Relaxed point defects in La2Ni3Ge5 (Ibam)

Each is one defect in a periodic cell, named by the atoms that it adds and removes. Nearby atoms may have rearranged, and its site needn't be the most stable one. Unless it was free, the lattice is the bulk crystal's, which may come from another functional.

One La vacancy (Ge30La11Ni18), relaxed in r2SCAN:
59
Lattice="-9.8371 0 0 4.9186 5.9667 9.0195 19.6743 0 -18.0389" pbc="T T T"
Ge 16.147 1.266 -15.065
La 12.229 1.587 -15.079
Ni 18.561 1.594 -15.055
Ge 9.849 0.021 -13.565
Ge 14.749 2.895 -13.532
Ge 13.273 1.265 -12.055
La 7.471 1.549 -12.04
Ni 10.906 1.585 -12.045
Ni 4.923 0.129 -10.551
Ge 14.795 2.791 -10.498
Ge 9.84 3.113 -10.538
Ge 6.541 0.928 -9.019
La 12.186 1.548 -9.019
Ni 8.781 1.605 -9.019
Ni 13.704 4.351 -9.019
La 17.12 4.408 -9.019
Ge 21.189 4.696 -9.019
Ni 4.923 0.129 -7.488
Ge 14.795 2.791 -7.541
Ge 9.84 3.113 -7.501
Ni 19.683 5.828 -7.527
Ge 14.74 5.962 -7.508
Ge 3.435 1.265 -5.984
La 7.471 1.549 -5.999
Ni 1.069 1.585 -5.994
La 12.383 4.42 -5.99
Ni 15.83 4.37 -6.03
Ge 18.187 4.717 -5.994
Ge 0.012 0.021 -4.474
Ge 4.911 2.895 -4.507
Ge 9.835 3.118 -4.482
Ni 9.824 5.905 -4.48
Ni 13.664 4.439 -3.05
Ge 6.31 1.266 -2.974
Ni -1.113 1.594 -2.984
La 2.392 1.587 -2.96
La 7.288 4.408 -2.98
Ge 11.31 4.707 -2.861
Ge 0.053 3.073 -1.456
Ge 14.694 5.937 -1.467
Ge 4.812 3.039 -1.428
Ge -6.315 1.26 0
Ni 1.108 1.517 0
La -2.408 1.588 0
Ni 6.091 4.438 0
Ge 8.451 4.747 0
Ge 4.812 3.039 1.428
Ge 0.053 3.073 1.456
Ge 4.857 5.937 1.467
Ge 1.473 4.707 2.861
La 7.288 4.408 2.98
Ni 3.827 4.439 3.05
Ge -0.002 3.118 4.482
Ni -0.013 5.905 4.48
Ni -3.845 4.37 6.03
La 2.546 4.42 5.99
Ge -1.487 4.717 5.994
Ni 0.008 5.828 7.527
Ge 4.903 5.962 7.508

One Ni vacancy (Ge30La12Ni17), relaxed in r2SCAN:
59
Lattice="-9.8371 0 0 4.9186 5.9667 9.0195 19.6743 0 -18.0389" pbc="T T T"
Ge 9.837 0 -16.536
Ge 16.16 1.285 -14.997
La 12.251 1.53 -15.046
Ni 18.564 1.58 -15.036
Ge 9.837 0 -13.557
Ni 4.919 0 -13.481
Ge 14.76 2.905 -13.524
Ge 13.308 1.264 -12.017
La 7.47 1.557 -12.017
Ni 10.937 1.561 -12.039
Ni 4.919 0 -10.536
Ge 9.837 0 -10.527
Ge 14.767 2.908 -10.512
Ge 9.841 3.062 -10.528
Ge 21.078 4.681 -9.055
Ge 6.359 1.262 -9.019
La 12.223 1.547 -9.023
Ni 8.742 1.565 -9.015
Ni 13.646 4.387 -9.016
La 17.169 4.437 -9.006
Ge 0 0 -7.516
Ni 4.919 0 -7.516
Ge 14.756 2.907 -7.516
Ge 9.837 3.068 -7.516
Ge 3.478 1.262 -6.013
La 7.451 1.547 -6.01
Ni 1.095 1.565 -6.018
La 12.342 4.437 -6.027
Ni 15.866 4.387 -6.017
Ge 8.433 4.681 -5.977
Ni -4.919 0 -4.496
Ge 0 0 -4.505
Ge 4.908 2.908 -4.52
Ge 9.833 3.062 -4.504
Ge 6.366 1.264 -3.016
Ni -1.099 1.561 -2.994
La 2.367 1.557 -3.015
La 7.286 4.409 -2.997
Ni 13.656 4.405 -3.019
Ge 11.285 4.703 -2.997
Ni -4.919 0 -1.551
Ge 0 0 -1.475
Ge 4.914 2.905 -1.509
Ge -0.011 3.058 -1.493
Ge -6.322 1.285 -0.036
La -2.413 1.53 0.014
Ni 1.11 1.58 0.004
La 2.532 4.419 -0.003
Ni 6.014 4.401 0.005
Ge 8.397 4.705 0
Ge 4.919 2.898 1.503
Ge 0 3.06 1.503
Ni 3.823 4.401 3.002
La 7.305 4.419 3.01
Ge 1.441 4.705 3.006
Ge 0.011 3.058 4.499
Ni -3.819 4.405 6.026
La 2.551 4.409 6.004
Ge -1.448 4.703 6.004

One Ge vacancy (Ge29La12Ni18), relaxed in r2SCAN:
59
Lattice="-9.8371 0 0 4.9186 5.9667 9.0195 19.6743 0 -18.0389" pbc="T T T"
Ge 9.837 0.047 -16.536
Ge 16.164 1.252 -15.053
La 12.168 1.567 -15.074
Ni 18.508 1.428 -14.974
Ge 14.739 2.919 -13.56
Ge 13.272 1.285 -12.081
La 7.474 1.558 -12.052
Ni 10.906 1.581 -12.046
Ni 4.913 0.163 -10.555
Ge 14.758 2.875 -10.549
Ge 9.845 3.092 -10.538
Ge 6.404 1.293 -9.032
Ni 8.763 1.584 -9.026
La 12.2 1.555 -9.038
Ni 13.682 4.376 -9.023
La 17.14 4.411 -9.037
Ge 21.159 4.72 -9.022
Ni 4.919 0.151 -7.516
Ge 14.756 2.88 -7.516
Ge 9.837 3.099 -7.516
Ni 19.674 5.888 -7.516
Ge 3.433 1.293 -6
Ni 1.074 1.584 -6.006
La 7.475 1.555 -5.995
La 12.372 4.411 -5.995
Ni 15.829 4.376 -6.009
Ge 18.19 4.72 -6.01
Ni 4.924 0.163 -4.477
Ge 4.916 2.875 -4.484
Ge 9.829 3.092 -4.494
Ge 14.771 5.918 -4.476
Ni 19.647 5.958 -4.518
Ge -3.435 1.285 -2.951
Ni -1.069 1.581 -2.986
La 2.364 1.558 -2.98
La 7.324 4.422 -2.984
Ni 13.634 4.373 -2.974
Ge 11.235 4.718 -2.962
Ge 4.936 2.919 -1.473
Ge 14.759 5.95 -1.491
Ge 0.015 3.022 -1.386
Ni 1.166 1.428 -0.059
Ge -6.326 1.252 0.02
La -2.331 1.567 0.042
La 2.478 4.422 0.019
Ni 6.086 4.41 0.013
Ge 8.533 4.734 0.009
Ge 4.919 2.957 1.503
Ge 4.919 5.963 1.503
Ni 3.751 4.41 2.994
La 7.36 4.422 2.987
Ge 1.304 4.734 2.997
Ge -0.015 3.022 4.393
Ge 4.915 5.95 4.498
Ni -3.797 4.373 5.981
La 2.513 4.422 5.991
Ge -1.398 4.718 5.969
Ge 4.903 5.918 7.483
Ni 0.027 5.958 7.525
